Relaxed surfaces of Er2RhSi3 (P63/mmc)

Miller indices refer to the conventional cell with roughly a = 8.1 Å, c = 7.8 Å. A slab's termination, or an adsorbate's site, needn't be the most stable one. Unless it was free, the lattice is the bulk crystal's, which may come from another functional.

A (10-11) slab (16 Er, 8 Rh and 24 Si atoms), relaxed in r2SCAN:
48
Lattice="8.1001 0 0 4.0501 10.4857 0 0 0 23.9824" pbc="T T F"
Si 4.05 2.696 7.623
Si 6.068 8.013 7.698
Si 10.132 8.013 7.698
Er 2.144 4.935 8.142
Er 5.956 4.935 8.142
Er 4.05 10.099 8.107
Er 8.1 10.062 8.121
Rh 8.1 2.904 8.199
Si 2.037 1.842 8.362
Si 6.064 1.842 8.362
Si 8.1 7.077 8.398
Rh 4.05 7.166 8.601
Rh 8.1 5.337 10.014
Si 2.038 0.338 10.22
Si 6.063 0.338 10.22
Si 4.05 5.541 10.274
Er 4.05 2.521 10.697
Er 6.166 7.747 10.728
Er 10.034 7.747 10.728
Er 8.1 2.433 10.794
Rh 4.05 9.877 10.967
Si 2.006 4.792 11.122
Si 6.094 4.792 11.122
Si 8.1 9.997 11.111
Si 2.006 3.201 12.86
Si 6.094 3.201 12.86
Si 4.05 8.481 12.871
Rh 8.1 8.601 13.016
Er 8.1 5.559 13.188
Er 1.934 0.245 13.255
Er 6.166 0.245 13.255
Er 4.05 5.472 13.285
Si 4.05 2.451 13.708
Si 6.063 7.654 13.763
Si 10.138 7.654 13.763
Rh 8.1 2.655 13.968
Rh 4.05 0.826 15.382
Si 8.1 0.915 15.584
Si 6.064 6.15 15.62
Si 10.137 6.15 15.62
Er 2.144 3.058 15.84
Er 5.956 3.058 15.84
Rh 8.1 5.088 15.783
Er 4.05 8.416 15.861
Er 8.1 8.379 15.875
Si 6.082 10.464 16.285
Si 10.119 10.464 16.285
Si 4.05 5.296 16.359

A (10-11) slab (16 Er, 8 Rh and 24 Si atoms), relaxed in r2SCAN with the first 24 atoms held:
48
Lattice="8.1001 0 0 4.0501 10.4857 0 0 0 24.3051" pbc="T T F"
Si 4.05 2.664 10.408
Si 6.071 7.908 10.419
Si 10.129 7.908 10.419
Rh 8.1 2.85 10.582
Er 2.125 4.933 10.806
Er 5.975 4.933 10.806
Er 8.1 10.137 10.849
Er 4.05 10.215 10.763
Si 2.021 1.886 11.285
Si 6.079 1.886 11.285
Si 8.1 7.118 11.284
Rh 4.05 7.311 11.451
Rh 8.1 5.374 12.854
Si 2.021 0.313 13.021
Si 6.079 0.313 13.021
Si 4.05 5.567 13.021
Er 4.05 2.548 13.456
Er 8.1 2.47 13.542
Er 6.175 7.752 13.499
Er 10.025 7.752 13.499
Rh 4.05 9.835 13.723
Si 2.021 4.777 13.886
Si 6.079 4.777 13.886
Si 8.1 10.021 13.897
Si 2.029 5.09 7.805
Si 6.071 5.09 7.805
Si 8.1 10.298 7.776
Rh 4.05 10.212 8.026
Er 8.1 7.166 8.275
Er 2.01 1.977 8.368
Er 6.091 1.977 8.368
Er 4.05 7.144 8.363
Rh 4.05 4.137 8.593
Si 8.1 4.206 8.613
Si 6.13 9.434 8.585
Si 10.071 9.434 8.585
Si 2.08 3.251 15.72
Si 6.02 3.251 15.72
Si 4.05 8.479 15.692
Rh 8.1 8.548 15.712
Er 2.01 0.223 15.937
Er 6.091 0.223 15.937
Er 8.1 5.541 15.942
Er 4.05 5.519 16.03
Rh 8.1 2.473 16.279
Si 4.05 2.387 16.529
Si 6.079 7.595 16.5
Si 10.121 7.595 16.5

A (11-22) slab (32 Er, 16 Rh and 48 Si atoms), relaxed in r2SCAN:
96
Lattice="11.2406 0 0 0 14.0298 0 0 0 26.6513" pbc="T T F"
Si 2.701 9.291 7.757
Er 5.417 10.421 7.835
Er 11.037 10.624 7.835
Si 8.321 11.753 7.757
Rh 8.318 9.464 8.193
Rh 2.698 11.581 8.193
Si 1.027 8.16 9
Si 6.647 12.885 9
Si 1.055 1.215 9.099
Si 6.675 5.8 9.099
Si 6.668 8.102 9.081
Si 1.048 12.942 9.081
Er 9.427 0.004 9.166
Er 3.864 0.097 9.235
Si 6.781 1.192 9.175
Si 1.161 5.823 9.175
Er 9.484 6.918 9.235
Er 3.807 7.011 9.166
Rh 10.629 9.364 10.284
Rh 5.009 11.68 10.284
Si 10.782 2.399 10.413
Si 5.162 4.616 10.413
Er 2.377 3.492 10.466
Er 7.998 3.523 10.466
Si 5.23 9.326 10.538
Si 10.85 11.719 10.538
Rh 5.277 2.283 10.642
Rh 10.897 4.732 10.642
Er 2.298 10.438 10.615
Er 7.919 10.607 10.615
Er 0.907 0.013 11.944
Si 3.699 1.158 11.924
Si 9.38 1.194 11.901
Si 3.76 5.821 11.901
Si 9.319 5.857 11.924
Er 6.528 7.002 11.944
Er 0.915 7.151 11.927
Si 3.733 8.168 11.934
Si 9.379 8.203 11.926
Si 3.759 12.842 11.926
Si 9.353 12.877 11.934
Er 6.535 13.894 11.927
Rh 7.74 2.338 13.138
Rh 2.12 4.677 13.138
Si 2.26 2.344 13.319
Si 7.88 4.671 13.319
Si 7.898 9.359 13.332
Er 10.767 10.489 13.298
Er 5.147 10.555 13.298
Si 2.277 11.686 13.332
Er 5.01 3.54 13.354
Er 10.631 3.474 13.354
Rh 2.417 9.352 13.513
Rh 8.037 11.692 13.513
Er 9.242 0.136 14.724
Si 0.778 1.188 14.725
Si 6.424 1.153 14.717
Si 6.398 5.827 14.725
Si 0.804 5.862 14.717
Er 3.622 6.879 14.724
Er 9.25 7.027 14.707
Si 6.459 8.173 14.727
Si 0.838 12.871 14.727
Er 3.629 14.017 14.707
Si 0.777 8.209 14.75
Si 6.397 12.836 14.75
Er 7.859 3.423 16.036
Er 2.238 3.592 16.036
Rh 4.88 9.298 16.009
Rh 10.501 11.747 16.009
Si 4.927 2.311 16.114
Si 10.548 4.704 16.114
Si 10.616 9.414 16.239
Er 2.16 10.538 16.186
Er 7.78 10.507 16.186
Si 4.995 11.631 16.239
Rh 10.769 2.35 16.367
Rh 5.148 4.665 16.367
Er 6.293 7.112 17.416
Er 0.673 13.933 17.416
Er 0.73 7.019 17.485
Si 3.376 8.207 17.476
Si 8.996 12.838 17.476
Er 6.35 14.026 17.485
Si 3.489 1.087 17.57
Si 9.109 5.927 17.57
Si 9.102 8.23 17.553
Si 3.482 12.815 17.553
Si 9.13 1.145 17.651
Si 3.51 5.87 17.651
Rh 1.839 2.449 18.459
Rh 7.459 4.566 18.459
Er 4.74 3.406 18.817
Er 10.361 3.609 18.817
Si 7.456 2.277 18.895
Si 1.836 4.738 18.895

A (0001) slab (16 Er, 8 Rh and 24 Si atoms), relaxed in r2SCAN with the first 20 atoms held:
48
Lattice="8.1001 0 0 -4.0501 7.0149 0 0 0 30.8672" pbc="T T F"
Rh 0 4.677 13.235
Si 2.029 1.172 13.489
Si 6.071 1.172 13.489
Si 0 2.343 13.481
Si 4.05 4.672 13.489
Si -2.021 5.843 13.481
Si 2.021 5.843 13.481
Rh 4.05 2.338 13.736
Er 0 0 15.434
Er -1.925 3.565 15.434
Er 1.925 3.565 15.434
Er 0 6.899 15.434
Rh 4.05 2.338 17.131
Si 2.029 1.172 17.378
Si 6.071 1.172 17.378
Si 0 2.343 17.386
Si 4.05 4.672 17.378
Si -2.021 5.843 17.386
Si 2.021 5.843 17.386
Rh 0 4.677 17.633
Er -1.993 3.534 7.946
Er 1.993 3.534 7.946
Rh 4.05 2.47 9.43
Si 2.069 1.146 9.518
Si 6.031 1.146 9.518
Si 0 2.213 9.591
Si 4.05 4.812 9.581
Si -1.975 5.869 9.553
Si 1.975 5.869 9.553
Rh 0 4.561 9.674
Er 4.05 0.084 11.514
Er 0 0.001 11.564
Er 2.112 3.459 11.555
Er 5.988 3.459 11.555
Er 0 0.004 19.316
Er 4.05 0.123 19.311
Er 2.106 3.451 19.361
Er 5.994 3.451 19.361
Rh 0 4.763 20.974
Si 1.952 1.196 21.316
Si 6.148 1.196 21.316
Rh 4.05 2.219 21.299
Si -2.08 5.777 21.302
Si 2.08 5.777 21.302
Si 0 2.474 21.436
Si 4.05 4.56 21.443
Er 0 6.933 22.821
Er 4.05 7.002 22.953

A (10-12) slab (32 Er, 16 Rh and 48 Si atoms), relaxed in r2SCAN:
96
Lattice="8.1001 0 0 0 16.0492 0 0 0 28.9622" pbc="T T F"
Er 6.033 6.159 7.924
Er 6.023 14.249 7.933
Si 5.969 9.044 8.281
Si 2.119 1.017 8.43
Si 6.163 1.074 8.385
Si 1.954 9.022 8.36
Rh 7.99 7.91 8.743
Si 0.09 15.938 8.742
Si 3.951 7.902 8.755
Rh 4.157 0.009 9.035
Er 0.066 2.8 9.406
Er 4.106 2.876 9.383
Er 3.981 10.789 9.427
Er 8.033 10.728 9.482
Si 0.067 5.826 9.831
Si 3.97 13.835 9.832
Rh 7.996 13.782 9.801
Rh 4.15 5.848 9.989
Si 2.078 4.815 10.406
Si 1.963 12.8 10.381
Si 6.156 4.802 10.508
Si 6.002 12.797 10.475
Er 1.965 7.792 11.045
Er 6.146 7.822 11.07
Er 1.953 15.728 11.084
Er 6.188 15.749 11.127
Si 6.114 2.743 11.625
Si 2.046 2.776 11.617
Si 1.997 10.804 11.666
Si 6.044 10.771 11.662
Rh 4.072 1.634 11.986
Si 0.034 1.735 12.224
Si 4.02 9.753 12.219
Rh 8.078 9.88 12.422
Er 8.089 12.84 12.716
Er 0.026 4.744 12.768
Er 4.064 4.666 12.782
Er 4.034 12.763 12.768
Rh 4.047 7.628 13.202
Si 8.099 7.723 13.338
Si 4.053 15.74 13.339
Rh 0.006 15.843 13.55
Si 2.021 6.711 13.929
Si 6.071 6.709 13.939
Si 2.03 14.727 13.91
Si 6.078 14.721 13.918
Er 2.14 1.715 14.44
Er 5.994 1.704 14.447
Er 5.96 9.639 14.522
Er 2.106 9.65 14.515
Si 2.029 4.645 15.023
Si 6.079 4.643 15.033
Si 2.023 12.682 15.044
Si 6.07 12.676 15.052
Rh 8.094 11.56 15.412
Si 0.001 3.631 15.624
Si 4.047 11.663 15.624
Rh 4.053 3.726 15.76
Er 8.074 6.609 16.194
Er 4.036 6.688 16.18
Er 0.011 14.563 16.246
Er 4.066 14.64 16.194
Rh 0.022 1.473 16.54
Si 4.08 1.601 16.744
Si 8.066 9.619 16.738
Rh 4.028 9.72 16.976
Si 2.056 0.583 17.301
Si 6.103 0.55 17.296
Si 1.986 8.611 17.337
Si 6.054 8.578 17.346
Er 1.912 11.654 17.835
Er 1.954 3.532 17.892
Er 6.135 3.562 17.917
Er 6.148 11.676 17.879
Si 1.944 6.552 18.454
Si 2.098 14.606 18.487
Si 6.022 6.539 18.556
Si 6.137 14.603 18.581
Rh 3.95 5.506 18.973
Si 8.034 5.528 19.131
Si 4.13 13.568 19.13
Rh 0.104 13.621 19.161
Er 0.067 0.625 19.481
Er 4.12 0.565 19.535
Er 3.994 8.477 19.579
Er 8.034 8.554 19.556
Rh 3.944 11.345 19.927
Rh 0.11 3.444 20.219
Si 4.149 3.452 20.207
Si 8.01 11.465 20.22
Si 5.982 10.337 20.532
Si 6.146 2.332 20.603
Si 1.937 10.28 20.577
Si 2.131 2.31 20.681
Er 2.067 5.195 21.038
Er 2.077 13.154 21.029
